Relaxed structures: P-4m2 AlGaAs2(112) [zincblende (110)] on Fd-3m Ge(110)

1 cell of AlGaAs2(112) on 2 of Ge(110), with [1-10] along [001]; the film is strained by +0.1% and −0.1% in the plane and +0.1% along its normal. The learned potential PET-MAD placed the film on the substrate, for up to three pairs of terminations. DFT then relaxed up to 6 Å on each side of the interface, with the rest of the substrate held and the rest of the film rigid, and the same atoms of each slab alone.

The interface (11 Al, 22 As, 11 Ga, 44 Ge and 4 H atoms), relaxed in r2SCAN+rVV10:
92
Lattice="0 5.658 0 -8.0016 0 0 0 0 57.6" pbc="T T F"
H -7.991 1.942 7.071
H -3.99 1.942 7.071
H -6 5.136 7.067
H -1.999 5.136 7.067
Ge -7.998 2.852 8.313
Ge -3.997 2.852 8.313
Ge -5.997 4.229 8.313
Ge -1.997 4.229 8.313
Ge -5.998 0.001 10.284
Ge -1.997 0.001 10.284
Ge -7.998 1.418 10.284
Ge -3.997 1.418 10.284
Ge -8 2.829 12.287
Ge -3.999 2.829 12.287
Ge -5.999 4.246 12.286
Ge -1.998 4.246 12.286
Ge -6.001 0 14.287
Ge -2 0 14.287
Ge -4.001 1.415 14.287
Ge 0 1.415 14.287
Ge -4.001 2.829 16.287
Ge 0 2.829 16.287
Ge -6.001 4.244 16.287
Ge -2 4.244 16.287
Ge -6.001 0 18.288
Ge -2 0 18.288
Ge -4.001 1.415 18.288
Ge 0 1.415 18.288
Ge -4.001 2.829 20.288
Ge 0 2.829 20.288
Ge -6.001 4.244 20.288
Ge -2 4.244 20.288
Ge -6.001 0 22.289
Ge -2 0 22.289
Ge -4.001 1.415 22.289
Ge 0 1.415 22.289
Ge -4.001 2.825 24.285
Ge -0.001 2.825 24.286
Ge -6.002 4.24 24.293
Ge -2.001 4.241 24.293
Ge -6.001 0.002 26.294
Ge -2.002 0.001 26.295
Ge -4.002 1.42 26.286
Ge -0.001 1.413 26.283
Ge -2.005 4.171 28.249
Ge -4.004 2.758 28.329
Ge 0.001 2.763 28.317
Ge -5.999 4.173 28.25
Ga -7.999 1.294 30.262
Al -4.001 1.272 30.295
As -6.007 5.507 30.317
As -1.994 5.511 30.314
As -3.995 2.642 32.322
As -0.002 2.639 32.316
Ga -6.003 4.046 32.3
Al -1.996 4.055 32.303
Al -7.999 1.229 34.311
Ga -3.996 1.227 34.318
As -6 5.474 34.3
As -1.994 5.471 34.306
As -7.987 2.638 36.312
As -4 2.652 36.31
Al -5.997 4.066 36.306
Ga -1.988 4.058 36.315
Ga -7.996 1.228 38.318
Al -4.004 1.237 38.309
As -5.994 5.467 38.315
As -2.007 5.481 38.313
As -4.001 2.638 40.318
As -0.014 2.652 40.316
Ga -6.003 4.058 40.321
Al -2.011 4.066 40.312
Ga -4.01 1.228 42.324
Al -0.018 1.237 42.315
As -6.023 5.481 42.319
As -2.008 5.467 42.32
As -0.015 2.638 44.323
As -4.029 2.652 44.321
Al -6.027 4.066 44.318
Ga -2.017 4.058 44.326
Al -4.015 1.225 46.298
Ga -0.02 1.209 46.31
As -2.026 5.445 46.349
As -6.011 5.455 46.33
As -4.012 2.654 48.296
As -0.02 2.653 48.312
Ga -6.019 4.073 48.398
Al -2.011 4.076 48.42
Ga -4.028 0.815 49.867
Al -0.008 0.816 49.883
As -2.022 5.307 50.545
As -6.013 5.282 50.552

The strained slab of P-4m2 AlGaAs2(112) [zincblende (110)] alone (11 Al, 22 As and 11 Ga atoms), relaxed in r2SCAN+rVV10:
44
Lattice="0 5.658 0 -8.0016 0 0 0 0 33.6" pbc="T T F"
As -6.005 5.271 6.555
As -2 5.298 6.559
Ga -7.994 0.805 7.239
Al -4.009 0.8 7.243
Ga -5.997 4.061 8.712
Al -2.003 4.07 8.691
As -3.997 2.639 8.805
As -0.002 2.646 8.809
Ga -3.991 1.2 10.815
Al 0 1.208 10.809
As -6.002 5.443 10.773
As -1.99 5.428 10.769
As -7.985 2.621 12.796
As -3.998 2.635 12.794
Al -5.995 4.049 12.79
Ga -1.985 4.04 12.799
Ga -7.994 1.212 14.802
Al -4.002 1.22 14.793
As -5.992 5.45 14.799
As -2.004 5.464 14.797
As -3.999 2.621 16.802
As -0.011 2.635 16.8
Ga -6.001 4.04 16.805
Al -2.009 4.049 16.796
Ga -4.008 1.212 18.808
Al -0.016 1.22 18.799
As -6.02 5.464 18.802
As -2.006 5.45 18.804
As -4.027 2.635 20.805
As -0.013 2.621 20.807
Al -6.024 4.049 20.802
Ga -2.015 4.04 20.81
Al -4.012 1.208 22.782
Ga -0.018 1.192 22.794
As -6.008 5.438 22.814
As -2.024 5.428 22.833
As -4.009 2.637 24.78
As -0.018 2.636 24.796
Ga -6.017 4.056 24.882
Al -2.009 4.059 24.905
Ga -4.026 0.798 26.352
Al -0.005 0.799 26.367
As -6.011 5.264 27.036
As -2.019 5.29 27.029
